Relaxed surfaces of YInO3 (R-3)

Miller indices refer to the conventional cell with roughly a = 5.6 Å, c = 14.8 Å. A slab's termination, or an adsorbate's site, needn't be the most stable one. Unless it was free, the lattice is the bulk crystal's, which may come from another functional.

A (01-12) slab (6 In, 18 O and 6 Y atoms), relaxed in r2SCAN+rVV10:
30
Lattice="5.6364 0 0 0 5.8963 0 0 0 25.9124" pbc="T T F"
O 1.871 0.816 7.776
O 0.827 3.744 7.752
Y 2.703 4.704 7.971
In 0.103 1.812 8.174
O 4.488 0.184 8.731
O 3.981 3.034 8.841
In 2.839 1.418 9.68
Y 5.614 4.455 9.762
O 0.902 2.246 10.149
O 2.075 5.149 10.088
O 3.616 1.152 11.664
O 4.746 4.11 11.787
Y 5.629 1.977 12.091
In 2.817 4.977 12.092
O 1.162 0.319 12.96
O 1.657 3.391 12.952
Y 2.826 1.734 13.821
In 0.001 4.63 13.821
O 3.709 5.497 14.125
O 4.838 2.558 14.248
O 1.916 1.464 15.764
O 0.744 4.458 15.824
In 5.616 2.292 16.232
Y 2.841 5.151 16.151
O 4.474 0.677 17.071
O 3.967 3.527 17.181
In 2.715 1.899 17.739
Y 0.115 4.903 17.941
O 0.947 2.894 18.137
O 1.991 5.863 18.16

A (0001) slab (6 In, 18 O and 6 Y atoms), relaxed in r2SCAN+rVV10:
30
Lattice="5.6364 0 0 -2.8182 4.8813 0 0 0 29.4203" pbc="T T F"
In 0 0 8.423
O 3.673 0.151 8.552
O 1.113 1.625 8.552
O 3.669 3.105 8.552
Y 0 3.254 9.404
Y 2.818 1.627 10.039
O -0.791 1.75 11.024
O 1.698 3.321 11.024
O -0.907 4.691 11.024
In 0 0 11.991
In 0 3.254 12.548
O 0.76 1.479 13.478
O -1.917 3.484 13.478
O 1.157 4.8 13.478
Y 2.818 1.627 14.26
Y 0 0 15.16
O 2.059 0.148 15.942
O 4.479 1.709 15.942
O 1.917 3.024 15.942
In 0 3.254 16.872
In 2.818 1.627 17.429
O 0.907 1.817 18.396
O -1.698 3.187 18.396
O 0.791 4.758 18.396
Y 0 0 19.381
Y 0 3.254 20.017
O 1.705 0.002 20.868
O 4.782 1.476 20.868
O 1.967 3.404 20.868
In 2.818 1.627 20.997

A (11-20) slab (8 In, 24 O and 8 Y atoms), relaxed in r2SCAN+rVV10:
40
Lattice="5.8963 0 0 0.5082 8.1411 0 0 0 26.0669" pbc="T T F"
O 0.926 2.918 8.042
O 4.022 4.914 8.003
O 2.496 7.386 8.346
Y 4.785 3.045 8.747
Y 1.986 4.919 8.811
In 1.903 1.245 8.935
In 4.45 6.825 8.943
O 4.146 0.843 9.273
O 6.186 6.008 9.889
O 2.729 3.11 9.953
O 3.335 5.903 10.589
O 1.011 0.904 10.827
O 5.43 3.291 10.802
Y 4.664 1.233 11.519
Y 1.684 6.965 11.548
In 1.509 2.93 11.707
In 4.984 5.179 11.704
O 5.417 7.318 12.388
O 1.166 4.891 12.489
O 3.09 2.056 12.831
O 6.008 2.015 13.236
O 2.545 7.321 13.578
O 4.189 4.894 13.679
In 1.694 1.141 14.36
In 4.622 7.032 14.363
Y 4.435 2.838 14.548
Y 2.027 5.247 14.518
O 2.191 3.166 15.24
O 3.669 0.779 15.265
O 6.271 6.309 15.478
O 0.473 0.96 16.114
O 3.421 6.203 16.178
O 4.953 3.228 16.794
In 1.3 2.826 17.132
In 5.156 5.386 17.124
Y 4.314 1.025 17.32
Y 1.725 7.293 17.256
O 1.214 4.826 17.721
O 2.276 1.153 18.025
O 5.584 7.298 18.064

A (10-14) slab (8 In, 24 O and 8 Y atoms), relaxed in r2SCAN+rVV10:
40
Lattice="5.6364 0 0 0 8.1569 0 0 0 27.1719" pbc="T T F"
O 1.825 6.476 7.818
O 4.936 7.949 8.641
O 0.798 3.534 8.674
Y 0.181 5.763 8.777
In 0.104 1.58 9.128
Y 2.912 7.412 9.276
In 2.7 3.432 9.582
O 2.068 1.3 9.758
O 3.725 5.235 9.788
O 4.415 2.389 10.554
O 1.162 6.436 10.675
O 2.051 3.589 11.618
O 3.697 7.571 11.587
In 2.831 5.579 11.899
Y 2.803 1.369 11.98
Y 5.598 3.246 12.255
In 0.015 7.193 12.34
O 0.73 1.034 12.629
O 4.746 5.194 12.787
O 1.653 6.28 13.55
O 3.983 2.244 13.622
O 0.89 3.331 14.385
O 4.906 7.49 14.543
In 5.621 1.332 14.831
Y 0.039 5.279 14.917
Y 2.833 7.156 15.192
In 2.805 2.945 15.273
O 1.94 0.954 15.585
O 3.585 4.936 15.554
O 4.474 2.088 16.497
O 1.222 6.135 16.618
O 1.911 3.29 17.384
O 3.568 7.224 17.414
In 2.936 5.092 17.59
Y 2.724 1.112 17.896
In 5.533 6.944 18.044
Y 5.455 2.761 18.395
O 0.7 0.575 18.531
O 4.839 4.99 18.497
O 3.812 2.048 19.354
